Relaxed surfaces of WYBaKO6 (P42/mmc)

Miller indices refer to the conventional cell with roughly a = 5.9 Å, c = 8.3 Å. A slab's termination, or an adsorbate's site, needn't be the most stable one. Unless it was free, the lattice is the bulk crystal's, which may come from another functional.

A (110) slab (6 Ba, 6 K, 36 O, 6 W and 6 Y atoms), relaxed in r2SCAN+rVV10 with the first 20 atoms held:
60
Lattice="8.3139 0 0 0 8.3225 0 0 0 26.3915" pbc="T T F"
Y 2.078 0 12.101
O 4.312 0 12.057
W 6.235 0 12.101
O 8.159 0 12.145
O 6.235 1.922 12.101
O 2.078 2.239 12.101
O 0.155 4.161 12.145
W 2.078 4.161 12.101
O 4.002 4.161 12.057
Y 6.235 4.161 12.101
O 2.078 6.084 12.101
O 6.235 6.4 12.101
O 6.279 0 14.024
O 2.035 4.161 14.024
Ba 0 2.081 14.179
K 4.157 2.081 14.179
Ba 0 6.242 14.179
K 4.157 6.242 14.179
O 2.035 0 14.335
O 6.279 4.161 14.335
O 0.243 0 7.711
O 8.071 4.161 7.711
O 2.138 1.875 7.841
O 6.176 2.286 7.841
O 6.176 6.036 7.841
O 2.138 6.448 7.841
O 3.982 0 7.913
Y 6.281 0 7.91
Y 2.033 4.161 7.91
O 4.332 4.161 7.913
W 2.068 0 8.083
W 6.246 4.161 8.083
O 2.058 0 9.876
O 6.256 4.161 9.876
O 6.202 0 10.037
Ba 4.157 2.081 10.024
O 2.112 4.161 10.037
Ba 4.157 6.242 10.024
K 0 2.081 10.069
K 0 6.242 10.069
O 0.142 0 16.214
O 3.977 0 16.204
O 2.058 1.924 16.242
O 6.256 2.238 16.242
O 4.337 4.161 16.204
O 8.172 4.161 16.214
O 6.256 6.085 16.242
O 2.058 6.399 16.242
W 2.08 0 16.34
W 6.234 4.161 16.34
Y 6.225 0 16.417
Y 2.088 4.161 16.417
O 2.148 0 18.187
O 6.166 4.161 18.187
K 0 2.081 18.304
Ba 4.157 2.081 18.282
K 0 6.242 18.304
Ba 4.157 6.242 18.282
O 5.86 0 18.481
O 2.454 4.161 18.481

A (001) slab (8 Ba, 8 K, 48 O, 8 W and 8 Y atoms), relaxed in r2SCAN+rVV10:
80
Lattice="8.3139 0 0 0 8.3139 0 0 0 32.445" pbc="T T F"
O 2.046 1.817 8.072
O 6.268 6.497 8.072
Ba 0 0 8.2
K 4.157 0 8.205
O 6.314 0.005 9.897
O 0.12 1.963 9.935
W 2.102 2.099 9.855
W 6.212 6.215 9.855
O 8.194 6.351 9.935
O 2 8.309 9.897
O 4 2.014 10
O 2.093 3.943 10.005
O 6.221 4.371 10.005
O 4.314 6.3 10
Y 6.232 2.159 10.148
Y 2.082 6.155 10.148
O 2.039 1.938 11.863
O 6.275 6.376 11.863
Ba 0 0 12.017
K 4.157 0 12.031
K 0 4.157 12.066
Ba 4.157 4.157 12.071
O 6.238 2.135 12.241
O 2.075 6.179 12.241
Y 2.079 2.05 14.053
O 4.314 2.141 14.146
O 6.184 4.029 14.147
O 2.13 4.285 14.147
O 4 6.173 14.146
Y 6.235 6.264 14.053
O 6.27 0.192 14.173
W 6.239 2.099 14.21
O 8.15 2.057 14.167
W 2.075 6.215 14.21
O 0.164 6.257 14.167
O 2.044 8.122 14.173
O 6.225 2.129 16.097
O 2.089 6.185 16.097
Ba 0 0 16.234
K 4.157 0 16.227
K 0 4.157 16.218
Ba 4.157 4.157 16.211
O 2.068 2.028 16.348
O 6.246 6.286 16.348
W 2.082 2.058 18.235
W 6.232 6.256 18.235
O 2.027 0.128 18.298
O 0.157 2.016 18.299
O 3.993 2.1 18.278
O 2.113 3.965 18.272
O 6.201 4.349 18.272
O 4.32 6.214 18.278
O 8.157 6.298 18.299
O 6.287 8.186 18.298
Y 6.236 2.107 18.392
Y 2.078 6.207 18.392
O 2.081 2.022 20.204
O 6.232 6.292 20.204
Ba 0 0 20.374
K 4.157 0 20.379
K 0 4.157 20.414
Ba 4.157 4.157 20.428
O 6.196 2.219 20.582
O 2.118 6.095 20.582
Y 2.075 1.998 22.296
Y 6.239 6.316 22.296
O 6.25 0.214 22.44
O 8.157 2.143 22.445
O 0.157 6.171 22.445
O 2.064 8.1 22.44
O 4.277 2.194 22.51
O 2.157 4.152 22.548
O 6.156 4.162 22.548
O 4.037 6.12 22.51
W 6.259 2.058 22.59
W 2.055 6.256 22.59
K 0 4.157 24.24
Ba 4.157 4.157 24.245
O 6.203 2.34 24.373
O 2.111 5.974 24.373

A (210) slab (8 Ba, 8 K, 48 O, 8 W and 8 Y atoms), relaxed in r2SCAN+rVV10 with the first 30 atoms held:
80
Lattice="8.3225 0 0 0 13.1455 0 0 0 26.2182" pbc="T T F"
Ba 2.081 2.629 11.179
Ba 6.242 2.629 11.179
Y 0 9.202 11.179
O 2.239 9.202 11.179
W 4.161 9.202 11.179
O 6.084 9.202 11.179
O 0 4.608 11.675
O 4.161 11.013 11.829
O 0 11.307 11.927
O 4.161 4.51 11.97
W 0 0 12.493
O 1.922 0 12.493
Y 4.161 0 12.493
O 6.4 0 12.493
K 2.081 6.573 12.493
K 6.242 6.573 12.493
O 4.161 8.635 13.017
O 0 1.838 13.06
O 4.161 2.133 13.158
O 0 8.537 13.312
Y 0 3.944 13.808
O 2.239 3.944 13.808
W 4.161 3.944 13.808
O 6.084 3.944 13.808
Ba 2.081 10.516 13.808
Ba 6.242 10.516 13.808
O 0 12.496 14.304
O 4.161 5.754 14.458
O 0 6.049 14.556
O 4.161 12.398 14.599
O 4.161 0.737 7
O 0 6.119 8.171
W 4.161 1.405 8.601
O 2.209 1.266 8.723
O 6.113 1.266 8.723
Y 0 1.475 8.651
Ba 1.959 7.993 8.729
Ba 6.364 7.993 8.729
O 4.161 3.207 8.966
O 0 9.491 9.003
O 0 3.406 9.327
O 4.161 9.698 9.351
W 0 5.321 9.816
O 1.95 5.291 9.838
O 6.373 5.291 9.838
K 2.155 11.752 9.92
K 6.168 11.752 9.92
Y 4.161 5.236 9.987
O 4.161 0.527 10.277
O 4.161 7.337 10.444
O 0 0.638 10.626
O 0 7.052 10.597
K 2.181 1.196 15.117
K 6.142 1.196 15.117
O 1.918 7.908 15.095
O 6.405 7.908 15.095
W 0 7.893 15.172
Y 4.161 7.866 15.173
O 4.161 3.354 15.646
O 4.161 9.986 15.654
O 0 9.755 15.792
O 0 3.602 16.064
Ba 2.092 5.387 16.425
Ba 6.231 5.387 16.425
O 2.206 11.72 16.371
O 6.116 11.72 16.371
Y 0 11.904 16.401
W 4.161 11.717 16.535
O 0 7.243 16.922
O 4.161 0.432 17.012
O 4.161 6.898 17.094
O 0 0.766 17.393
O 1.965 2.774 17.548
O 6.357 2.774 17.548
Y 4.161 2.378 17.575
K 2.248 9.082 17.65
K 6.074 9.082 17.65
W 0 2.575 17.656
O 4.161 10.949 18.136
O 0 3.251 19.249

A (111) slab (6 Ba, 6 K, 36 O, 6 W and 6 Y atoms), relaxed in r2SCAN+rVV10 with the first 29 atoms held:
60
Lattice="8.3139 0 0 4.157 9.3029 0 0 0 27.6768" pbc="T T F"
O 4.002 0.956 11.441
W 2.078 0.936 11.48
Y 6.235 0.936 11.48
O 8.469 0.917 11.519
O 6.192 5.519 11.619
O 2.078 2.656 12.339
Ba 4.157 7.449 12.41
K 8.314 7.449 12.41
O 6.235 2.939 12.48
O 2.035 0.077 13.201
O 4.312 4.679 13.3
W 6.235 4.659 13.339
Y 10.392 4.659 13.339
O 8.159 4.639 13.379
O 10.436 9.241 13.478
O 6.235 6.379 14.198
K 4.157 1.869 14.269
Ba 8.314 1.869 14.269
O 10.392 6.662 14.34
O 6.279 3.8 15.06
O 4.002 8.401 15.16
Y 6.235 8.382 15.199
O 8.469 8.362 15.238
W 10.392 8.382 15.199
O 2.035 3.661 15.338
O 6.235 0.799 16.058
K 4.157 5.592 16.129
Ba 8.314 5.592 16.129
O 2.078 1.082 16.199
O 10.45 7.584 8.074
Ba 4.419 0.037 8.864
K 8.156 0.095 8.87
O 2.173 4.816 8.865
O 5.925 1.855 9.521
W 10.443 6.487 9.512
O 4.149 6.501 9.627
O 8.461 6.539 9.584
O 2.098 1.622 9.762
Y 6.304 6.55 9.799
Ba 3.997 3.637 10.434
K 8.5 3.638 10.367
O 10.423 8.223 10.626
O 6.26 8.428 10.653
O 10.532 5.674 11.398
Y 6.19 2.878 16.939
O 8.413 2.783 16.998
O 10.393 7.591 17.021
O 4.018 2.743 17.078
W 2.052 2.78 17.128
O 6.284 7.654 17.376
O 10.339 4.58 17.841
K 0.11 0.057 17.857
Ba 4.005 0.092 17.861
O 6.336 4.737 18.217
O 2.077 1.842 18.67
Y 10.439 6.384 18.773
O 4.347 6.657 18.819
O 8.238 6.752 18.757
W 6.238 6.435 18.872
O 6.339 6.688 20.577

A (001) slab (16 Ba, 16 K, 96 O, 16 W and 16 Y atoms), relaxed in r2SCAN+rVV10 with the first 76 atoms held:
160
Lattice="11.7577 0 0 0 11.7577 0 0 0 32.445" pbc="T T F"
Ba 0 0 12.219
Ba 5.879 0 12.219
K 2.939 2.939 12.219
K 8.818 2.939 12.219
Ba 0 5.879 12.219
Ba 5.879 5.879 12.219
K 2.939 8.818 12.219
K 8.818 8.818 12.219
O 2.939 0 12.378
O 8.818 0 12.378
O 2.939 5.879 12.378
O 8.818 5.879 12.378
W 2.939 0 14.3
W 8.818 0 14.3
O 1.548 1.329 14.3
O 4.33 1.329 14.3
O 7.427 1.329 14.3
O 10.209 1.329 14.3
Y 0 2.939 14.3
Y 5.879 2.939 14.3
O 1.548 4.55 14.3
O 4.33 4.55 14.3
O 7.427 4.55 14.3
O 10.209 4.55 14.3
W 2.939 5.879 14.3
W 8.818 5.879 14.3
O 1.548 7.208 14.3
O 4.33 7.208 14.3
O 7.427 7.208 14.3
O 10.209 7.208 14.3
Y 0 8.818 14.3
Y 5.879 8.818 14.3
O 1.548 10.429 14.3
O 4.33 10.429 14.3
O 7.427 10.429 14.3
O 10.209 10.429 14.3
O 2.939 0 16.222
O 8.818 0 16.222
O 2.939 5.879 16.222
O 8.818 5.879 16.222
Ba 0 0 16.381
Ba 5.879 0 16.381
K 2.939 2.939 16.381
K 8.818 2.939 16.381
Ba 0 5.879 16.381
Ba 5.879 5.879 16.381
K 2.939 8.818 16.381
K 8.818 8.818 16.381
O 0 2.939 16.539
O 5.879 2.939 16.539
O 0 8.818 16.539
O 5.879 8.818 16.539
Y 2.939 0 18.461
Y 8.818 0 18.461
O 1.329 1.548 18.461
O 4.55 1.548 18.461
O 7.208 1.548 18.461
O 10.429 1.548 18.461
W 0 2.939 18.461
W 5.879 2.939 18.461
O 1.329 4.33 18.461
O 4.55 4.33 18.461
O 7.208 4.33 18.461
O 10.429 4.33 18.461
Y 2.939 5.879 18.461
Y 8.818 5.879 18.461
O 1.329 7.427 18.461
O 4.55 7.427 18.461
O 7.208 7.427 18.461
O 10.429 7.427 18.461
W 0 8.818 18.461
W 5.879 8.818 18.461
O 1.329 10.209 18.461
O 4.55 10.209 18.461
O 7.208 10.209 18.461
O 10.429 10.209 18.461
O 2.939 0 7.947
O 8.818 0 7.97
O 8.818 5.879 7.985
Ba 5.926 0 8.133
Ba 11.71 0 8.133
Ba 6.24 5.879 8.148
Ba 11.397 5.879 8.148
K 2.939 2.703 8.186
O 5.939 2.924 8.201
K 8.818 2.866 8.18
O 11.698 2.924 8.201
O 5.939 8.833 8.201
O 11.698 8.833 8.201
K 8.818 8.892 8.18
K 2.939 9.054 8.186
O 1.367 4.372 9.937
O 4.511 4.372 9.937
O 1.367 7.386 9.937
O 4.511 7.386 9.937
Y 2.939 0 10.065
Y 8.818 0 10.076
O 1.329 1.56 10.129
O 4.55 1.56 10.129
W 0.01 2.941 10.072
W 5.869 2.941 10.072
W 0.01 8.817 10.072
W 5.869 8.817 10.072
O 1.329 10.197 10.129
O 4.55 10.197 10.129
O 7.189 1.561 10.174
O 10.448 1.561 10.174
O 7.184 4.363 10.151
O 10.452 4.363 10.151
Y 8.818 5.879 10.174
O 7.184 7.395 10.151
O 10.452 7.395 10.151
O 7.189 10.197 10.174
O 10.448 10.197 10.174
Y 2.939 5.879 10.263
O 0.081 3.029 12.033
O 5.798 3.029 12.033
O 0.081 8.728 12.033
O 5.798 8.728 12.033
O 5.904 2.896 20.437
O 11.733 2.896 20.437
O 5.904 8.861 20.437
O 11.733 8.861 20.437
Ba -0.001 0 20.604
O 2.939 0 20.647
Ba 5.88 0 20.604
O 8.818 0 20.64
K 8.818 2.958 20.582
K 2.939 3.083 20.608
Ba 0.2 5.879 20.627
O 2.939 5.879 20.582
Ba 5.679 5.879 20.627
O 8.818 5.879 20.641
K 2.939 8.675 20.608
K 8.818 8.8 20.582
W 2.939 0 22.444
W 8.818 0 22.444
W 8.818 5.879 22.43
O 1.549 4.521 22.517
O 4.33 4.521 22.517
O 1.549 7.237 22.517
O 4.33 7.237 22.517
Y 0.033 2.985 22.645
Y 5.846 2.985 22.645
Y 0.033 8.773 22.645
Y 5.846 8.773 22.645
O 1.599 1.308 22.687
O 4.28 1.308 22.687
O 7.479 1.311 22.674
O 10.157 1.311 22.674
O 7.487 4.562 22.69
O 10.15 4.562 22.69
O 7.487 7.196 22.69
O 10.15 7.196 22.69
O 7.479 10.446 22.674
O 10.157 10.446 22.674
O 1.599 10.45 22.687
O 4.28 10.45 22.687
W 2.939 5.879 22.8
O 2.939 5.879 24.517
